Relaxed crystal structures

Sc2Bi (P4/nmm), relaxed in r2SCAN+rVV10:
{"group": "P4/nmm", "origin": 2, "cell": {"a": 4.275, "c": 7.961}, "sites": [["Sc", "2a", 0.75, 0.25, 0], ["Sc", "2c", 0.25, 0.25, 0.3395], ["Bi", "2c", 0.25, 0.25, 0.7158]]}

Sc5Si2Bi2 (Cmce), relaxed in r2SCAN+rVV10:
{"group": "Cmce", "cell": {"a": 14.434, "b": 7.409, "c": 7.422}, "sites": [["Sc", "4a", 0, 0, 0], ["Sc", "16g", 0.1201, 0.3361, 0.1653], ["Si", "8f", 0, 0.1328, 0.3691], ["Bi", "8d", 0.2076, 0, 0]]}

Ca8CoBi3N3 (P4/mmm), relaxed in r2SCAN+rVV10:
{"group": "P4/mmm", "cell": {"a": 4.934, "c": 13.601}, "sites": [["Co", "1a", 0, 0, 0], ["Bi", "1c", 0.5, 0.5, 0], ["N", "2g", 0, 0, 0.1385], ["Ca", "4i", 0, 0.5, 0.1415], ["Ca", "2g", 0, 0, 0.3226], ["Bi", "2h", 0.5, 0.5, 0.3241], ["N", "1b", 0, 0, 0.5], ["Ca", "2e", 0, 0.5, 0.5]]}

Yb8CoBi3N3 (P4/mmm), relaxed in r2SCAN+rVV10:
{"group": "P4/mmm", "cell": {"a": 4.791, "c": 13.597}, "sites": [["Co", "1a", 0, 0, 0], ["Bi", "1c", 0.5, 0.5, 0], ["N", "2g", 0, 0, 0.1529], ["Yb", "4i", 0, 0.5, 0.1435], ["Yb", "2g", 0, 0, 0.3222], ["Bi", "2h", 0.5, 0.5, 0.3263], ["N", "1b", 0, 0, 0.5], ["Yb", "2e", 0, 0.5, 0.5]]}

Ca8FeBi3ON2 (P4/mmm), relaxed in r2SCAN+rVV10:
{"group": "P4/mmm", "cell": {"a": 4.935, "c": 13.618}, "sites": [["Fe", "1a", 0, 0, 0], ["Bi", "1c", 0.5, 0.5, 0], ["N", "2g", 0, 0, 0.145], ["Ca", "4i", 0, 0.5, 0.1394], ["Ca", "2g", 0, 0, 0.3153], ["Bi", "2h", 0.5, 0.5, 0.3301], ["O", "1b", 0, 0, 0.5], ["Ca", "2e", 0, 0.5, 0.5]]}

Ca5MnBi2N2 (P4/mmm), relaxed in r2SCAN+rVV10:
{"group": "P4/mmm", "cell": {"a": 4.92, "c": 8.995}, "sites": [["Mn", "1a", 0, 0, 0], ["Bi", "1c", 0.5, 0.5, 0], ["N", "2g", 0, 0, 0.2264], ["Ca", "4i", 0, 0.5, 0.2303], ["Ca", "1b", 0, 0, 0.5], ["Bi", "1d", 0.5, 0.5, 0.5]]}

Sr8CoBi3N3 (P4/mmm), relaxed in r2SCAN+rVV10:
{"group": "P4/mmm", "cell": {"a": 5.285, "c": 14.298}, "sites": [["Co", "1a", 0, 0, 0], ["Bi", "1c", 0.5, 0.5, 0], ["N", "2g", 0, 0, 0.1295], ["Sr", "4i", 0, 0.5, 0.1366], ["Sr", "2g", 0, 0, 0.3206], ["Bi", "2h", 0.5, 0.5, 0.3233], ["N", "1b", 0, 0, 0.5], ["Sr", "2e", 0, 0.5, 0.5]]}

Ca15CrMn2Bi6N6 (P4/mmm), relaxed in r2SCAN+rVV10:
{"group": "P4/mmm", "cell": {"a": 4.905, "c": 27.108}, "sites": [["Cr", "1a", 0, 0, 0], ["Bi", "1c", 0.5, 0.5, 0], ["N", "2g", 0, 0, 0.0778], ["Ca", "4i", 0, 0.5, 0.0785], ["Ca", "2g", 0, 0, 0.1674], ["Bi", "2h", 0.5, 0.5, 0.1677], ["N", "2g", 0, 0, 0.2589], ["Ca", "4i", 0, 0.5, 0.2572], ["Mn", "2g", 0, 0, 0.3339], ["Bi", "2h", 0.5, 0.5, 0.3338], ["N", "2g", 0, 0, 0.4092], ["Ca", "4i", 0, 0.5, 0.4104], ["Ca", "1b", 0, 0, 0.5], ["Bi", "1d", 0.5, 0.5, 0.5]]}

Ca38Mn7Bi15N15 (P4/mmm), relaxed in r2SCAN+rVV10:
{"group": "P4/mmm", "cell": {"a": 4.916, "c": 67.826}, "sites": [["Mn", "1a", 0, 0, 0], ["Mn", "2g", 0, 0, 0.1327], ["Mn", "2g", 0, 0, 0.2653], ["Mn", "2g", 0, 0, 0.3979], ["Bi", "1c", 0.5, 0.5, 0], ["Bi", "2h", 0.5, 0.5, 0.1327], ["Bi", "2h", 0.5, 0.5, 0.2653], ["Bi", "2h", 0.5, 0.5, 0.398], ["Bi", "2h", 0.5, 0.5, 0.0663], ["Bi", "2h", 0.5, 0.5, 0.199], ["Bi", "2h", 0.5, 0.5, 0.3317], ["Bi", "2h", 0.5, 0.5, 0.4647], ["Ca", "2g", 0, 0, 0.0663], ["Ca", "2g", 0, 0, 0.199], ["Ca", "2g", 0, 0, 0.3316], ["Ca", "2g", 0, 0, 0.4643], ["N", "2g", 0, 0, 0.03], ["N", "2g", 0, 0, 0.1026], ["N", "2g", 0, 0, 0.1627], ["N", "2g", 0, 0, 0.2353], ["N", "2g", 0, 0, 0.2953], ["N", "2g", 0, 0, 0.3679], ["N", "2g", 0, 0, 0.4278], ["N", "1b", 0, 0, 0.5], ["Ca", "4i", 0, 0.5, 0.0306], ["Ca", "4i", 0, 0.5, 0.1021], ["Ca", "4i", 0, 0.5, 0.1632], ["Ca", "4i", 0, 0.5, 0.2348], ["Ca", "4i", 0, 0.5, 0.2959], ["Ca", "4i", 0, 0.5, 0.3674], ["Ca", "4i", 0, 0.5, 0.4285], ["Ca", "2e", 0, 0.5, 0.5]]}

Ca6MnBi3N2 (I4/mmm), relaxed in r2SCAN+rVV10:
{"group": "I4/mmm", "cell": {"a": 4.823, "c": 24.815}, "sites": [["Mn", "2a", 0, 0, 0], ["Bi", "2b", 0, 0, 0.5], ["N", "4e", 0, 0, 0.0803], ["Ca", "8g", 0, 0.5, 0.0878], ["Ca", "4e", 0, 0, 0.1903], ["Bi", "4e", 0, 0, 0.3204]]}

Ca6ScBi3N2 (I4/mmm), no spin, relaxed in r2SCAN+rVV10:
{"group": "I4/mmm", "cell": {"a": 4.764, "c": 25.98}, "sites": [["Sc", "2a", 0, 0, 0], ["Bi", "2b", 0, 0, 0.5], ["N", "4e", 0, 0, 0.0805], ["Ca", "8g", 0, 0.5, 0.0927], ["Ca", "4e", 0, 0, 0.1958], ["Bi", "4e", 0, 0, 0.3195]]}

Ca38Mn7Bi15N15 (P4/mmm), relaxed in PBEsol:
{"group": "P4/mmm", "cell": {"a": 4.897, "c": 67.142}, "sites": [["Mn", "1a", 0, 0, 0], ["Mn", "2g", 0, 0, 0.1326], ["Mn", "2g", 0, 0, 0.2652], ["Mn", "2g", 0, 0, 0.3977], ["Bi", "1c", 0.5, 0.5, 0], ["Bi", "2h", 0.5, 0.5, 0.1326], ["Bi", "2h", 0.5, 0.5, 0.2652], ["Bi", "2h", 0.5, 0.5, 0.3978], ["Bi", "2h", 0.5, 0.5, 0.0663], ["Bi", "2h", 0.5, 0.5, 0.1989], ["Bi", "2h", 0.5, 0.5, 0.3315], ["Bi", "2h", 0.5, 0.5, 0.4645], ["Ca", "2g", 0, 0, 0.0663], ["Ca", "2g", 0, 0, 0.1989], ["Ca", "2g", 0, 0, 0.3315], ["Ca", "2g", 0, 0, 0.4641], ["N", "2g", 0, 0, 0.0297], ["N", "2g", 0, 0, 0.1029], ["N", "2g", 0, 0, 0.1623], ["N", "2g", 0, 0, 0.2355], ["N", "2g", 0, 0, 0.2949], ["N", "2g", 0, 0, 0.368], ["N", "2g", 0, 0, 0.4273], ["N", "1b", 0, 0, 0.5], ["Ca", "4i", 0, 0.5, 0.0304], ["Ca", "4i", 0, 0.5, 0.1022], ["Ca", "4i", 0, 0.5, 0.163], ["Ca", "4i", 0, 0.5, 0.2348], ["Ca", "4i", 0, 0.5, 0.2956], ["Ca", "4i", 0, 0.5, 0.3674], ["Ca", "4i", 0, 0.5, 0.4282], ["Ca", "2e", 0, 0.5, 0.5]]}

Ca38Mn7Bi15N15 (C2/m), relaxed in r2SCAN+rVV10:
{"group": "C2/m", "cell": {"a": 11.385, "b": 6.941, "c": 41.425, "beta": 94.72}, "sites": [["Mn", "2a", 0, 0, 0], ["Mn", "4i", 0.6647, 0, 0.1329], ["Mn", "4i", 0.3298, 0, 0.2656], ["Mn", "4i", 0.9973, 0, 0.3972], ["Ca", "4i", 0.3322, 0, 0.0665], ["Ca", "4i", 0.9966, 0, 0.1996], ["Ca", "4i", 0.6604, 0, 0.333], ["Ca", "4i", 0.3203, 0, 0.4683], ["N", "4i", 0.1541, 0, 0.0308], ["N", "4i", 0.5105, 0, 0.1021], ["N", "4i", 0.8186, 0, 0.1638], ["N", "4i", 0.1751, 0, 0.2351], ["N", "4i", 0.483, 0, 0.2967], ["N", "4i", 0.8398, 0, 0.3681], ["N", "4i", 0.1456, 0, 0.4292], ["N", "2d", 0, 0.5, 0.5], ["Bi", "2b", 0, 0.5, 0], ["Bi", "4i", 0.8322, 0, 0.0665], ["Bi", "4i", 0.1646, 0, 0.133], ["Bi", "4i", 0.4966, 0, 0.1996], ["Bi", "4i", 0.8293, 0, 0.2658], ["Bi", "4i", 0.1605, 0, 0.3329], ["Bi", "4i", 0.4949, 0, 0.3982], ["Bi", "4i", 0.8253, 0, 0.4675], ["Ca", "4e", 0.25, 0.25, 0], ["Ca", "8j", 0.0822, 0.25, 0.0665], ["Ca", "8j", 0.4147, 0.25, 0.133], ["Ca", "8j", 0.7466, 0.2499, 0.1994], ["Ca", "8j", 0.0798, 0.25, 0.2661], ["Ca", "8j", 0.4101, 0.2495, 0.3321], ["Ca", "8j", 0.7464, 0.2502, 0.3997], ["Ca", "8j", 0.069, 0.2498, 0.464]]}
